Relaxed structures: Al0.125Ga0.875N/In0.0625Al0.9375N on GaN(0001)

Each layer is strained to the substrate's lattice, and an alloy is one quasirandom cell.

A superlattice of the two layers (Al26Ga21InN48), relaxed in r2SCAN:
96
Lattice="6.364 0 0 -3.182 5.5114 0 0 0 30.368" pbc="T T T"
N 3.182 1.842 0.634
N 0 1.879 0.634
N -1.56 4.571 0.653
N 1.56 4.571 0.653
Ga 1.588 0.92 1.26
Ga 4.776 0.92 1.26
Al 0 3.672 1.256
Ga 3.182 3.676 1.277
N 1.591 0.919 3.221
N 4.773 0.919 3.221
N 0 3.673 3.164
N 3.182 3.674 3.234
Ga 0 1.844 3.836
Ga -1.582 4.59 3.84
Ga 1.582 4.59 3.84
Ga 3.182 1.834 3.852
N 0 1.839 5.798
N 3.182 1.833 5.818
N -1.586 4.593 5.807
N 1.586 4.593 5.807
Ga 1.586 0.919 6.44
Ga 4.778 0.919 6.44
Ga 0 3.67 6.442
Ga 3.182 3.677 6.428
N 1.553 0.937 8.412
N 4.811 0.937 8.412
N 0 3.632 8.407
N 3.182 3.678 8.39
Al 0 1.84 9.018
Ga 3.182 1.836 9.007
Ga -1.587 4.592 9.018
Ga 1.587 4.592 9.018
N 0 1.879 10.928
N 3.182 1.838 10.964
N -1.556 4.573 10.985
N 1.556 4.573 10.985
Ga 1.584 0.922 11.576
Ga 4.78 0.922 11.576
Al 0 3.668 11.572
Ga 3.182 3.677 11.586
N 1.588 0.92 13.539
N 4.776 0.92 13.539
N 0 3.67 13.48
N 3.182 3.674 13.546
Ga 0 1.845 14.164
Ga 3.182 1.835 14.166
Ga -1.582 4.589 14.157
Ga 1.582 4.589 14.157
N 0 1.84 16.134
N 3.182 1.835 16.135
N -1.586 4.592 16.129
N 1.586 4.592 16.129
Al 1.59 0.918 16.688
Al 4.774 0.918 16.688
Al 0 3.673 16.694
Al 3.182 3.674 16.677
N 1.588 0.919 18.585
N 4.776 0.919 18.585
N 0 3.671 18.589
N 3.182 3.675 18.566
Al 3.182 1.843 19.139
Al -1.597 4.59 19.142
Al 1.597 4.59 19.142
Al 0 1.836 19.164
N 3.182 1.848 21.028
N -1.601 4.587 21.03
N 1.6 4.588 21.03
N 0 1.837 21.073
Al 1.613 0.906 21.599
Al 4.751 0.906 21.599
Al 0 3.7 21.599
Al 3.182 3.674 21.626
N 1.72 0.845 23.478
N 4.644 0.845 23.478
N 3.182 3.674 23.55
N 0 3.823 23.478
In 0 1.837 24.133
Al 3.182 1.824 24.124
Al -1.58 4.599 24.122
Al 1.58 4.599 24.122
N 3.182 1.833 26.046
N -1.588 4.595 26.042
N 1.588 4.595 26.042
N 0 1.837 26.26
Al 3.182 3.676 26.622
Al 1.608 0.907 26.677
Al 4.756 0.907 26.677
Al 0 3.695 26.673
N 3.182 3.677 28.531
N 1.604 0.909 28.565
N 4.76 0.909 28.565
N 0 3.692 28.558
Al 0 1.841 29.094
Al 3.182 1.84 29.118
Al -1.591 4.59 29.128
Al 1.591 4.59 29.128
